Relaxed structures: amorphous Ge47Te28Se25

A learned potential made each cell by melting and quenching, and DFT then relaxed it at 0 K.

A cell of the glass, with its volume free (47 Ge, 25 Se and 28 Te atoms), relaxed in r2SCAN+rVV10:
100
Lattice="14.2859 0 0 0 14.2859 0 0 0 14.2859" pbc="T T T"
Ge 5.427 12.854 0.013
Te 0.209 1.509 0.163
Ge 7.956 13.171 0.346
Ge 0.939 9.242 0.808
Ge 6.346 2.498 0.876
Ge 11.502 4.987 0.974
Ge 6.919 9.185 1.127
Te 3.907 1.631 1.214
Ge 6.608 4.935 1.474
Se 12.956 9.443 1.832
Te 8.334 1.065 1.853
Te 4.177 5.695 2.027
Te 8.601 11.193 2.092
Te 12.265 12.909 2.135
Te 14.108 5.482 2.202
Ge 4.3 12.068 2.158
Se 1.863 12.366 2.308
Ge 13.274 1.001 2.473
Te 10.092 7.034 2.499
Te 4.631 9.505 2.47
Ge 12.746 7.547 3.249
Te 11.528 2.726 3.49
Se 7.275 4.805 3.791
Se 0.735 1.252 4.084
Te 5.329 13.332 4.225
Ge 6.266 2.528 4.333
Ge 1.064 11.286 4.311
Ge 7.606 12.12 4.34
Te 1.601 8.69 4.388
Ge 7.441 7.939 4.5
Ge 12.879 11.759 4.459
Ge 9.697 5.337 4.629
Se 11.115 10.178 4.928
Ge 2.635 5.595 5.237
Se 9.207 13.657 5.161
Ge 13.452 2.618 5.305
Te 3.683 3.125 5.531
Se 5.149 7.564 5.502
Ge 4.832 10.129 5.459
Se 0.089 4.914 5.645
Ge 11.695 7.838 5.591
Se 7.401 10.253 5.836
Se 8.612 6.789 6.311
Te 2.131 12.634 6.254
Te 7.82 2.612 6.55
Te 12.756 13.096 6.769
Ge 1.308 8.497 6.985
Ge 10.188 12.505 7.055
Ge 12.721 1.791 7.585
Te 5.938 0.853 7.651
Ge 5.358 3.511 7.688
Te 11.494 4.389 7.825
Ge 2.35 10.571 7.784
Te 13.195 8.103 7.857
Te 2.781 6.505 7.955
Ge 5.326 7.658 8.005
Se 0.793 2.358 8.192
Ge 14.197 4.926 8.173
Se 4.685 10.186 8.167
Ge 9.858 10.159 8.156
Te 9.435 14.272 9.111
Se 3.009 14.197 9.426
Se 1.178 11.203 9.75
Se 7.936 10.859 9.822
Se 7.671 4.149 9.892
Te 9.782 7.295 9.893
Se 11.542 11.02 9.853
Ge 11.521 1.098 10.313
Ge 11.438 3.575 10.284
Se 13.559 14.025 10.528
Ge 1.052 1.582 10.59
Se 4.033 3.172 10.589
Ge 0.989 8.777 10.647
Ge 4.953 0.833 10.681
Ge 3.359 12.044 10.734
Ge 9.691 12.201 10.853
Ge 9.571 5.008 11.147
Se 3.371 8.593 11.078
Se 13.59 3.658 11.377
Ge 7.976 8.812 11.394
Ge 6.046 3.856 11.6
Ge 11.772 8.841 11.631
Se 5.796 6.083 12.5
Te 10.565 1.243 12.765
Te 14.083 10.104 12.787
Se 6.899 2.043 12.865
Se 1.919 5.554 12.977
Ge 4.062 0.357 13.141
Te 12.358 6.536 13.13
Te 2.102 12.778 13.099
Ge 13.648 13.365 13.085
Te 5.902 10.469 13.179
Te 9.802 9.713 13.289
Ge 10.216 12.537 13.339
Ge 3.375 9.254 13.395
Ge 12.465 3.052 13.535
Se 9.261 4.617 13.464
Ge 3.81 6.727 13.906
Ge 7.847 6.575 14.211
Ge 0.387 6.891 14.28

A cell of the glass, with its volume free (47 Ge, 25 Se and 28 Te atoms), relaxed in r2SCAN+rVV10:
100
Lattice="14.3505 0 0 0 14.3505 0 0 0 14.3505" pbc="T T T"
Ge 2.853 3.502 0.075
Te 4.898 12.541 0.104
Te 13.19 9.788 0.212
Ge 11.674 3.083 0.502
Ge 14.177 3.007 0.704
Ge 9.995 4.793 1.02
Te 10.547 0.79 1.092
Ge 13.571 14.344 1.121
Ge 2.127 7.269 1.221
Se 6.388 5.302 1.379
Ge 6.288 14.274 1.371
Te 4.615 8.538 1.75
Ge 10.658 9.468 1.745
Ge 13.38 11.873 1.883
Te 2.038 14.328 2.008
Te 8.236 12.988 2.543
Te 3.855 3.491 2.874
Te 7.938 8.816 3.032
Ge 5.496 1.442 3.148
Ge 4.363 10.944 3.104
Se 11.329 11.646 3.17
Te 14.003 3.576 3.31
Ge 7.409 4.732 3.426
Se 9.752 5.222 3.378
Te 0.732 10.526 3.367
Se 7.689 2.364 3.522
Se 2.186 6.281 3.592
Ge 1.77 2.027 3.778
Te 11.93 7.954 3.806
Ge 6.842 11.118 3.813
Ge 4.216 7.406 4.113
Ge 2.471 12.592 4.082
Ge 11.878 1.895 4.214
Ge 12.701 10.401 4.904
Se 13.256 14.253 4.919
Ge 9.563 8.371 5.02
Te 5.069 14.104 5.086
Ge 6.158 5.986 5.173
Ge 1.235 0.106 5.302
Te 3.813 9.604 5.446
Te 9.96 14.183 5.863
Ge 7.772 11.169 6.181
Se 5.635 3.907 6.346
Se 10.033 10.356 6.289
Se 1.61 4.048 6.368
Te 11.87 3.459 6.527
Ge 7.963 7.16 6.525
Ge 7.625 1.068 6.749
Ge 9 3.763 6.742
Se 0.334 8.162 6.86
Ge 1.2 10.509 7.135
Ge 3.697 4.704 7.445
Se 3.883 6.987 7.5
Ge 4.616 0.429 7.748
Ge 10.95 1.316 7.729
Te 6.687 9.195 7.696
Ge 7.337 13.048 7.754
Te 1.855 0.081 7.908
Se 5.039 12.361 8.035
Ge 1.514 2.669 8.283
Te 9.077 5.834 8.389
Ge 12.641 8.464 8.38
Te 12.982 11.274 8.428
Se 8.985 2.177 8.793
Ge 1.756 7.414 8.957
Se 2.671 9.824 9.145
Se 3.329 3.582 9.518
Te 12.575 0.471 9.558
Te 12.746 5.084 9.623
Ge 13.871 2.726 9.681
Te 8.937 12.188 9.727
Ge 7.741 9.782 10.154
Se 13.74 8.283 10.709
Te 9.91 8.443 10.778
Ge 13.749 10.646 10.814
Se 5.163 7.63 10.867
Te 3.346 13.044 10.948
Ge 1.867 10.948 11.174
Se 0.545 2.713 11.839
Ge 2.961 7.199 11.817
Ge 5.728 9.787 11.885
Se 8.182 0.728 12.099
Te 7.48 5.129 12.054
Ge 13.235 4.467 12.151
Ge 7.81 12.58 12.287
Se 11.178 3.268 12.497
Ge 10.797 0.166 12.812
Te 4.743 2.098 12.802
Ge 8.615 7.367 12.793
Ge 12.467 11.534 12.757
Se 13.699 13.586 13.073
Te 2.627 9.566 13.26
Se 10.17 12.021 13.408
Ge 3.046 14.26 13.354
Se 7.313 9.104 13.703
Se 3.647 5.831 14.034
Ge 7.051 1.62 14.05
Ge 7.851 4.009 14.345
Te 13.982 5.729 14.3
Se 10.47 6.878 14.266

A cell of the glass, with its volume free (47 Ge, 25 Se and 28 Te atoms), relaxed in r2SCAN+rVV10:
100
Lattice="14.223 0 0 0 14.223 0 0 0 14.223" pbc="T T T"
Se 7.305 13.59 0.025
Te 7.73 9.225 0.773
Se 9.333 2.69 0.947
Ge 11.065 6.492 0.986
Te 10.424 12.693 1.084
Ge 11.414 3.992 1.21
Se 13.691 10.455 1.565
Ge 2.02 2.261 1.704
Te 13.83 0.895 1.848
Ge 13.944 8.121 1.847
Ge 4.575 3.361 1.965
Te 2.356 7.801 1.985
Ge 9.941 8.545 2.009
Se 0.678 4.412 2.088
Te 6.515 5.615 2.154
Ge 4.61 11.268 2.22
Te 3.675 13.727 2.208
Ge 11.389 10.624 2.268
Ge 8.034 3.465 2.929
Ge 12.939 3.185 3.111
Te 6.176 1.464 3.213
Se 6.796 11.439 3.297
Ge 3.203 9.736 3.591
Te 12.575 6.933 3.679
Ge 11.867 14.064 3.873
Ge 1.303 5.901 4.152
Se 8.874 8.109 4.169
Se 9.585 0.95 4.31
Se 9.627 4.718 4.256
Te 1.267 11.293 4.375
Ge 5.195 6.129 4.48
Se 3.489 4.474 4.553
Te 11.493 11.454 4.738
Ge 6.92 9.579 4.83
Ge 4.639 8.454 5.165
Ge 10.13 2.848 5.639
Ge 8.65 12.986 5.738
Se 13.201 0.424 5.918
Te 2.872 0.832 5.851
Ge 5.487 1.92 5.975
Ge 10.478 9.093 6.114
Te 0.387 3.962 6.349
Ge 2.581 12.482 6.322
Se 6.354 5.678 6.509
Te 14.182 8.325 6.492
Ge 12.423 2.554 6.559
Te 10.957 6.342 6.945
Se 6.733 0.038 7.044
Te 8.134 10.263 7.101
Te 4.793 11.429 7.179
Ge 4.335 4.357 7.342
Ge 3.787 8.754 7.548
Se 10.297 13.634 7.523
Te 8.454 3.301 7.617
Se 2.705 6.268 7.783
Ge 1.463 9.539 8.229
Te 1.027 12.159 8.431
Ge 2.189 2.046 8.486
Ge 12.871 7.354 8.604
Ge 13.9 4.997 8.737
Ge 8.429 0.822 8.798
Te 11.65 10.232 8.81
Ge 7.615 7.393 8.928
Ge 9.969 5.04 9.11
Te 11.933 3.112 9.201
Ge 9.669 12.073 9.352
Te 0.029 0.715 9.723
Te 5.21 8.464 9.711
Ge 3.903 11.86 9.804
Te 3.666 0.343 10.04
Se 4.911 4.225 9.978
Ge 3.244 6.164 10.261
Se 1.285 4.159 10.359
Te 6.656 12.454 10.377
Ge 6.264 0.936 10.472
Se 0.856 8.878 10.478
Ge 6.915 5.423 10.579
Ge 11.032 8.404 10.801
Ge 13.542 10.883 10.774
Se 8.486 8.988 10.871
Te 10.744 13.8 11.252
Se 8.24 3.551 11.413
Ge 0.421 0.558 12.388
Se 6.076 6.525 12.645
Se 11.783 10.011 12.612
Ge 0.628 4.644 12.83
Ge 10.009 11.789 12.794
Ge 5.784 0.608 12.932
Te 12.327 3.449 12.904
Ge 8.102 7.752 12.907
Ge 7.32 11.495 12.882
Se 9.899 6.227 13.004
Se 1.475 12.711 13.034
Te 2.188 2.384 13.185
Ge 12.405 0.779 13.584
Ge 7.705 4.315 13.699
Ge 3.736 13.32 13.709
Se 5.575 2.851 13.887
Te 4.423 10.729 13.874
Se 13.119 7.12 14.073

A cell of the glass, with its volume free (47 Ge, 25 Se and 28 Te atoms), relaxed in r2SCAN+rVV10:
100
Lattice="14.1836 0 0 0 14.1836 0 0 0 14.1836" pbc="T T T"
Ge 11.798 11.098 0.257
Ge 3.7 10.528 0.408
Ge 12.783 1.266 0.509
Te 2.756 4.012 0.627
Se 6.165 2.504 0.75
Ge 9.607 8.035 0.69
Ge 0.464 8.799 0.798
Se 9.819 12.659 0.824
Te 7.181 9.347 0.906
Se 0.788 0.492 0.973
Se 6.23 13.155 1.011
Te 3.059 7.91 1.184
Se 9.394 3.871 1.543
Ge 8.43 1.497 1.727
Te 13.396 6.621 2.229
Ge 1.926 2.147 2.299
Se 11.025 9.471 2.365
Te 11.43 1.307 2.771
Ge 8.203 5.726 2.848
Se 4.139 11.389 2.762
Se 0.438 10.214 2.929
Ge 1.713 5.781 2.993
Ge 10.091 11.609 2.999
Ge 2.116 12.85 3.097
Se 3.565 0.847 3.398
Te 12.352 13.011 3.536
Ge 7.536 9.016 3.609
Ge 3.009 9.256 3.614
Te 0.31 3.406 3.904
Se 5.393 7.877 3.95
Te 6.361 4.218 4.076
Ge 7.831 2.031 4.203
Ge 13.672 8.36 4.24
Te 7.91 11.553 4.423
Se 10.075 5.933 4.615
Ge 9.595 8.318 5.019
Te 1.71 7.294 5.385
Se 6.61 0.444 5.549
Ge 14.133 0.298 5.57
Te 1.606 12.243 5.805
Te 9.756 2.363 6.062
Ge 3.579 0.011 6.204
Ge 10.315 13.761 6.239
Ge 1.457 3.923 6.306
Ge 5.197 7.71 6.404
Ge 12.236 8.406 6.446
Se 11.659 10.843 6.36
Ge 3.653 5.375 6.686
Se 13.433 4.796 6.804
Ge 8.963 5.482 6.915
Te 7.756 8.047 7.093
Te 4.135 9.992 7.186
Se 12.489 0.019 7.429
Te 1.612 1.482 7.449
Te 5.867 3.763 7.445
Ge 7.509 1.336 7.685
Ge 6.342 11.499 7.7
Ge 13.411 11.839 7.919
Te 0.266 8.652 8.133
Ge 10.007 10.778 8.4
Se 9.271 13.187 8.434
Te 10.871 6.828 8.588
Te 5.016 13.738 8.66
Te 2.487 5.46 9.131
Ge 13.719 5.688 9.102
Ge 3.151 2.879 9.704
Ge 6.297 4.45 9.89
Se 11.947 11.306 10.05
Te 12.949 3.03 10.056
Se 8.629 4.074 10.147
Se 5.728 6.778 10.218
Te 6.973 10.509 10.209
Se 1.605 12.684 10.201
Ge 13.319 9.277 10.472
Ge 9.299 6.357 10.641
Ge 3.951 12.941 11.017
Ge 1.067 2.315 11.135
Te 3.27 9.098 11.236
Ge 1.14 10.581 11.476
Te 7.719 0.509 11.623
Se 4.942 3.449 11.606
Ge 8.735 12.151 11.596
Ge 7.459 7.702 11.828
Ge 5.033 10.882 12.101
Ge 11.283 3.147 12.2
Se 0.875 6.226 12.31
Ge 0.789 14.175 12.274
Ge 4.576 5.841 12.448
Te 10.992 5.894 12.593
Te 12.126 14.095 12.566
Ge 12.973 7.839 12.703
Te 10.377 9.532 12.709
Se 3.642 0.441 12.754
Ge 0.844 3.964 12.971
Ge 5.975 0.584 13.489
Ge 7.987 3.686 13.537
Se 6.828 5.967 13.676
Te 1.175 11.495 13.966
Ge 7.745 11.731 13.988
Se 12.869 3.635 14.178

A cell of the glass, with its volume free (47 Ge, 25 Se and 28 Te atoms), relaxed in r2SCAN+rVV10:
100
Lattice="14.1492 0 0 0 14.1492 0 0 0 14.1492" pbc="T T T"
Se 11.534 10.669 0.006
Te 9.499 0.333 0.144
Ge 1.649 2.319 0.129
Ge 8.048 6.448 0.061
Ge 5.236 3.542 0.651
Te 13.845 6.523 0.728
Ge 1.996 14.02 0.679
Se 10.552 4.018 1.218
Se 2.853 10.034 1.214
Ge 9.248 11.362 1.212
Ge 11.224 6.493 1.37
Te 5.319 6.347 1.522
Ge 2.617 7.459 1.532
Ge 12.097 1.859 1.682
Te 13.811 13.297 1.657
Se 8.825 8.942 1.899
Ge 6.535 9.44 2.093
Te 2.06 3.762 2.299
Se 7.271 2.472 2.418
Se 6.295 11.885 2.413
Ge 3.952 11.451 2.792
Te 3.183 13.924 2.998
Ge 13.748 3.161 3.229
Ge 9.2 3.681 3.166
Ge 13.976 6.97 3.283
Ge 6.237 5.415 3.894
Se 2.068 7.276 3.929
Se 8.613 5.844 4.042
Te 12.406 8.92 4.04
Te 10.543 12.081 4.089
Ge 8.567 13.94 4.076
Ge 5.615 2.991 4.221
Se 12.893 5.144 4.374
Ge 5.983 9.073 4.54
Te 10.437 1.873 4.673
Ge 2.909 2.144 4.733
Te 3.791 10.377 5.168
Se 0.132 12.172 5.263
Te 0.219 1.773 5.369
Se 5.114 6.981 5.357
Se 8.135 9.244 5.732
Se 3.299 4.331 5.925
Ge 0.057 9.84 6.064
Se 6.818 2.695 6.362
Ge 11.071 8.043 6.462
Te 7.253 13.448 6.487
Ge 0.776 4.282 6.712
Ge 10.714 11.948 6.709
Te 3.293 0.174 6.995
Ge 11.712 0.174 6.978
Ge 9.364 3.325 6.976
Ge 8.371 11.248 7.198
Ge 7.08 7.25 7.316
Ge 1.124 12.896 7.297
Se 12.045 10.072 7.591
Ge 4.464 11.88 7.594
Ge 4.61 3.119 7.795
Te 1.106 7.069 7.872
Se 12.323 4.302 7.971
Ge 12.661 6.708 8.133
Se 9.877 1.254 8.426
Se 5.627 8.924 8.473
Te 2.077 10.891 8.61
Se 1.659 3.193 8.941
Te 13.49 13.897 8.927
Te 5.144 5.478 9.151
Te 9.293 7.226 9.278
Ge 7.279 10.409 9.319
Ge 9.153 4.493 9.476
Ge 2.117 5.563 9.909
Te 6.376 1.573 10.043
Ge 13.567 3.47 10
Ge 11.508 1.833 10.341
Te 5.592 12.114 10.419
Ge 6.91 4.113 10.533
Te 10.23 12.319 10.634
Ge 12.232 6.805 10.69
Se 2.621 0.151 10.991
Se 12.993 9.133 10.964
Ge 8.488 9.073 11.106
Se 10.411 3.705 11.396
Se 0.008 5.519 11.453
Te 2.554 8.578 11.676
Ge 4.477 1.369 11.851
Ge 10.799 10.005 11.869
Se 0.331 11.854 12.01
Ge 4.048 10.714 12.244
Ge 11.119 0.065 12.261
Te 6.475 7.724 12.344
Ge 7.596 13.605 12.397
Te 3.304 3.644 12.609
Ge 2.514 12.68 12.777
Te 10.526 6.932 12.971
Ge 0.351 9.414 13.086
Te 7.368 3.919 13.16
Se 7.851 11.141 13.172
Te 13.345 2.538 13.505
Ge 12.724 12.752 13.498
Ge 5.834 9.897 13.839
Te 5.419 0.244 13.983

A cell of the glass, with its volume free (47 Ge, 25 Se and 28 Te atoms), relaxed in r2SCAN+rVV10:
100
Lattice="14.2583 0 0 0 14.2583 0 0 0 14.2583" pbc="T T T"
Ge 8.275 8.74 0.228
Se 3.449 1.634 0.257
Ge 10.636 9.735 0.315
Ge 0.587 4.738 0.485
Te 9.377 13.464 0.535
Ge 9.365 1.879 0.585
Ge 12.032 14.014 0.572
Se 11.684 2.082 1.182
Ge 5.996 6.261 1.195
Ge 9.538 5.236 1.278
Ge 3.856 13.782 1.329
Ge 4.767 9.694 1.384
Ge 13.376 10.809 1.417
Se 11.207 7.57 1.486
Se 2.723 5.041 2.009
Ge 1.644 11.319 1.991
Se 6.141 13.867 2.04
Se 0.586 1.96 2.079
Te 7.596 3.047 2.1
Ge 6.847 11.295 2.187
Se 7 8.365 2.341
Se 12.859 12.955 2.551
Ge 2.872 2.593 2.722
Ge 0.734 7.849 2.715
Se 2.789 9.377 2.994
Te 13.091 5.089 3.24
Te 9.579 10.912 3.302
Se 2.601 13.2 3.256
Ge 10.198 13.54 3.401
Se 13.395 9.511 3.507
Ge 8.786 5.762 3.685
Ge 1.407 5.707 4.126
Ge 13.686 2.517 4.208
Se 6.529 5.801 4.507
Se 10.186 7.551 4.647
Ge 5.464 13.794 4.644
Te 5.657 11.019 4.703
Se 9.946 3.975 4.962
Te 8.056 0.219 5.13
Te 1.789 3.087 5.524
Ge 8.133 10.45 5.477
Ge 11.757 5.71 5.562
Se 3.667 7.558 5.885
Te 5.518 2.879 6.311
Te 1.737 11.157 6.276
Ge 8.402 8.082 6.427
Ge 13.225 10.16 6.528
Te 11.264 12.902 6.529
Se 14.142 7.742 6.695
Ge 8.715 12.493 6.709
Ge 6.869 5.14 6.841
Ge 2.006 8.673 7.18
Te 0.144 0.137 7.395
Te 11.839 2.688 7.474
Ge 9.433 4.174 7.52
Ge 4.723 6.229 7.576
Ge 0.753 4.401 7.716
Te 4.663 13.528 7.724
Te 10.448 8.885 8.011
Ge 10.875 6.232 8.29
Te 6.605 9.922 8.422
Ge 5.727 1.514 8.464
Ge 1.129 12.289 8.615
Ge 7.839 12.779 9.037
Te 8.312 1.228 9.108
Ge 0.594 2.127 9.092
Te 3.195 4.59 9.064
Ge 4.999 8.005 9.191
Se 13.475 10.855 9.184
Ge 12.006 12.946 9.168
Te 13.237 6.364 9.584
Te 2.602 8.959 9.74
Ge 5.408 12.116 9.99
Te 12.235 2.186 10.178
Ge 8.689 9.197 10.244
Se 9.637 5.397 10.359
Te 9.814 11.756 10.55
Ge 4.656 1.896 10.699
Ge 2.564 12.567 10.652
Te 2.138 0.974 11.038
Ge 11.828 4.768 11.004
Se 6.04 7.213 11.122
Ge 2.919 5.595 11.744
Ge 8.631 0.499 11.756
Te 5.874 14.185 12.045
Te 5.317 4.013 12.097
Ge 4.78 9.06 12.198
Se 11.356 8.812 12.308
Se 1.252 4 12.428
Ge 0.779 11.585 12.363
Te 13.487 13.752 12.627
Se 8.876 2.762 12.692
Te 6.93 10.492 13.022
Se 11.963 4.821 13.366
Ge 12.333 7.178 13.69
Se 7.992 6.354 13.823
Ge 5.934 2.092 14.025
Te 3.109 11.78 13.988
Te 0.622 7.6 14.132
Se 4.203 7.723 14.241
